Relaxed surfaces of GeNi3 (Pm-3m)

Miller indices refer to the conventional cell with roughly a = 3.5 Å. A slab's termination, or an adsorbate's site, needn't be the most stable one. Unless it was free, the lattice is the bulk crystal's, which may come from another functional.

A (111) slab with S added as an adsorbate (Ge4Ni12S), relaxed in RPBE with the first 8 atoms held:
17
Lattice="5.1034 0 0 2.5517 4.4196 0 0 0 20.2303" pbc="T T F"
Ge 5.103 2.946 5.677
Ni 1.278 0.738 5.784
Ni 3.825 0.738 5.784
Ni 2.552 2.943 5.784
Ge 2.552 1.473 7.821
Ni 5.103 1.475 7.828
Ni 3.829 3.682 7.828
Ni 6.377 3.682 7.828
Ge 0 0.001 9.92
Ni 2.552 0.014 9.911
Ni 1.287 2.204 9.911
Ni 3.816 2.204 9.911
Ge 5.103 2.948 11.905
Ni 1.287 0.745 12.068
Ni 3.816 0.745 12.068
Ni 2.552 2.935 12.068
S 5.103 0.002 13.671

A (111) slab with S added as an adsorbate (Ge4Ni12S), relaxed in RPBE with the first 8 atoms held:
17
Lattice="5.1034 0 0 2.5517 4.4196 0 0 0 20.2303" pbc="T T F"
Ge 5.103 2.946 5.677
Ni 1.278 0.738 5.784
Ni 3.825 0.738 5.784
Ni 2.552 2.943 5.784
Ge 2.552 1.473 7.821
Ni 5.103 1.475 7.828
Ni 3.829 3.682 7.828
Ni 6.377 3.682 7.828
Ge 0 0 9.883
Ni 2.552 0.008 9.91
Ni 1.282 2.206 9.91
Ni 3.821 2.206 9.91
Ge 5.103 2.946 11.932
Ni 1.266 0.731 12.029
Ni 3.837 0.731 12.029
Ni 2.552 2.958 12.029
S 2.552 1.473 13.618
